Relaxed structures: P4/mbm Mo3B2(100) on Fm-3m TiC(100)

1 cell of Mo3B2(100) on 2 of TiC(100), with [001] along [011]; the film is strained by +1.8% and −2.6% in the plane and +0.4% along its normal. The learned potential PET-MAD placed the film on the substrate, for up to three pairs of terminations. DFT then relaxed up to 6 Å on each side of the interface, with the rest of the substrate held and the rest of the film rigid, and the same atoms of each slab alone.

The interface (8 B, 12 C, 12 Mo and 12 Ti atoms), relaxed in r2SCAN+rVV10:
44
Lattice="3.0589 0 0 0 6.1178 0 0 0 38.4" pbc="T T F"
C 3.058 0 7.444
C 3.058 3.059 7.444
Ti 1.528 1.53 7.545
Ti 1.528 4.589 7.545
Ti 3.058 0.002 9.634
C 1.528 1.529 9.617
Ti 3.058 3.061 9.634
C 1.528 4.588 9.617
Ti 1.528 1.532 11.778
C 3.059 3.058 11.77
Ti 1.528 4.591 11.778
C 3.059 6.117 11.77
Ti 3.058 3.074 13.914
C 1.529 4.59 13.947
Ti 3.058 6.097 13.919
C 1.529 1.522 13.951
Ti 1.529 1.508 15.976
C 3.058 3.021 16.095
Ti 1.529 4.608 16.103
C 3.058 0.024 16.182
Ti 0 3.019 18.12
C 1.529 4.563 18.232
Ti 0 5.977 18.405
C 1.529 1.75 19.164
Mo 1.529 3.91 20.247
B 0 5.516 20.696
Mo 0 1.633 20.753
B 0 4.136 21.875
Mo 1.53 5.922 22.31
Mo 1.53 2.796 23.057
B 0 1.11 23.465
Mo 0 4.804 24.169
B 0 2.452 24.792
Mo 1.529 0.708 25.231
Mo 1.53 3.769 26.129
B 0 5.51 26.499
Mo 0 1.761 27.135
B 3.058 4.145 27.847
Mo 1.53 5.845 28.251
Mo 1.528 2.864 29.086
B 3.058 1.067 29.421
Mo 0.001 4.813 30.255
B 3.057 2.366 30.678
Mo 1.53 0.804 31.014

The strained slab of P4/mbm Mo3B2(100) alone (8 B and 12 Mo atoms), relaxed in r2SCAN+rVV10:
20
Lattice="3.0589 0 0 0 6.1178 0 0 0 24" pbc="T T F"
Mo 1.53 3.799 6.658
B 0.001 5.393 6.983
Mo 0.001 1.669 7.371
B 0.001 4.09 8.236
Mo 1.531 5.92 8.605
Mo 1.531 2.742 9.386
B 0.001 1.046 9.824
Mo 0.001 4.77 10.501
B 0.001 2.415 11.148
Mo 1.53 0.669 11.562
Mo 1.531 3.731 12.467
B 0.001 5.472 12.837
Mo 0.001 1.723 13.473
B 0 4.107 14.184
Mo 1.531 5.807 14.588
Mo 1.529 2.826 15.424
B 0 1.028 15.759
Mo 0.002 4.775 16.593
B 3.058 2.328 17.016
Mo 1.53 0.766 17.352

The interface (8 B, 12 C, 12 Mo and 12 Ti atoms), relaxed in r2SCAN+rVV10:
44
Lattice="3.0589 0 0 0 6.1178 0 0 0 38.4" pbc="T T F"
C 3.058 0 7.392
C 3.058 3.059 7.392
Ti 1.528 1.53 7.493
Ti 1.528 4.589 7.493
Ti 3.058 0.002 9.582
C 1.528 1.529 9.566
Ti 3.058 3.061 9.582
C 1.528 4.588 9.566
Ti 1.528 1.532 11.727
C 3.059 3.058 11.719
Ti 1.528 4.591 11.727
C 3.059 6.117 11.719
Ti 0 0.015 13.859
C 1.529 1.536 13.897
Ti 0 3.044 13.866
C 1.529 4.58 13.901
Ti 1.53 4.568 15.936
Ti 1.53 1.553 16.031
C 0.001 6.09 16.005
C 0.001 3.081 16.17
Ti 0.001 0.022 17.998
C 1.531 1.445 18.219
Ti 0.001 2.884 18.364
C 1.531 4.67 19.009
B 0.002 4.872 19.865
Mo 1.532 0.605 20.255
Mo 1.532 3.549 21.053
B 0.002 1.843 21.444
Mo 0.002 5.571 22.141
B 0.003 3.197 22.771
Mo 1.532 1.461 23.188
Mo 1.532 4.503 24.084
B 0.003 0.14 24.456
Mo 0.002 2.515 25.141
B 0.002 4.881 25.826
Mo 1.533 0.51 26.161
Mo 1.531 3.564 27.113
B 0.002 1.825 27.431
Mo 0.001 5.589 28.144
B 0 3.297 28.893
Mo 1.531 1.527 29.194
Mo 1.533 4.599 30.082
B 3.058 0.238 30.377
Mo 3.056 2.421 31.069

The strained slab of P4/mbm Mo3B2(100) alone (8 B and 12 Mo atoms), relaxed in r2SCAN+rVV10:
20
Lattice="3.0589 0 0 0 6.1178 0 0 0 25.6" pbc="T T F"
B 0.006 4.904 7.231
Mo 1.536 0.386 7.578
Mo 1.536 3.549 8.286
B 0.006 1.807 8.645
Mo 0.006 5.556 9.412
B 0.006 3.161 9.996
Mo 1.536 1.449 10.457
Mo 1.536 4.444 11.36
B 0.007 0.107 11.713
Mo 0.006 2.479 12.403
B 0.006 4.845 13.088
Mo 1.537 0.474 13.422
Mo 1.535 3.528 14.375
B 0.005 1.789 14.693
Mo 0.005 5.553 15.406
B 0.004 3.261 16.155
Mo 1.535 1.491 16.456
Mo 1.537 4.563 17.344
B 0.003 0.202 17.639
Mo 0.001 2.385 18.331

The interface (8 B, 12 C, 12 Mo and 12 Ti atoms), relaxed in r2SCAN+rVV10:
44
Lattice="3.0589 0 0 0 6.1178 0 0 0 38.4" pbc="T T F"
C 3.058 0 7.381
C 3.058 3.059 7.381
Ti 1.528 1.53 7.481
Ti 1.528 4.589 7.481
Ti 3.058 0.002 9.571
C 1.528 1.529 9.554
Ti 3.058 3.061 9.571
C 1.528 4.588 9.554
Ti 1.528 1.532 11.715
C 3.059 3.058 11.707
Ti 1.528 4.591 11.715
C 3.059 6.117 11.707
C 1.529 1.526 13.887
Ti 3.058 3.082 13.857
C 1.529 4.594 13.875
Ti 3.058 6.1 13.859
Ti 1.529 1.516 15.908
C 3.058 3.028 16.04
Ti 1.529 4.621 16.036
C 3.058 0.047 16.138
Ti 3.058 3.039 18.081
C 1.529 4.556 18.084
Ti 3.058 6.042 18.406
C 1.529 1.622 19.295
Mo 1.529 4.082 20.046
B 1.529 0.359 20.437
Mo 3.058 2.068 20.95
Mo 3.058 5.165 21.842
B 1.529 3.393 22.309
Mo 1.528 1.013 22.919
B 1.529 4.763 23.615
Mo 3.058 3.006 23.975
Mo 3.058 6.098 24.894
B 1.529 1.704 25.259
Mo 1.528 4.088 25.947
B 1.528 0.332 26.629
Mo 0 2.108 26.963
Mo 0 5.097 27.887
B 1.528 3.367 28.352
Mo 1.525 1.004 28.91
B 1.528 4.767 29.664
Mo 3.058 3.029 30.078
Mo 3.057 0.042 30.77
B 1.527 1.643 31.069

The strained slab of P4/mbm Mo3B2(100) alone (8 B and 12 Mo atoms), relaxed in r2SCAN+rVV10:
20
Lattice="3.0589 0 0 0 6.1178 0 0 0 25.6" pbc="T T F"
Mo 1.529 4.183 7.236
B 1.529 0.276 7.964
Mo 3.058 2.084 8.263
Mo 3.058 5.124 9.137
B 1.529 3.366 9.464
Mo 1.529 1.017 10.181
B 1.529 4.768 10.891
Mo 3.058 3.032 11.219
Mo 3.058 6.087 12.162
B 1.529 1.711 12.521
Mo 1.529 4.077 13.207
B 1.528 0.322 13.889
Mo 0 2.097 14.223
Mo 0 5.087 15.147
B 1.528 3.357 15.612
Mo 1.525 0.993 16.17
B 1.528 4.756 16.924
Mo 3.058 3.019 17.338
Mo 3.057 0.031 18.03
B 1.527 1.633 18.329
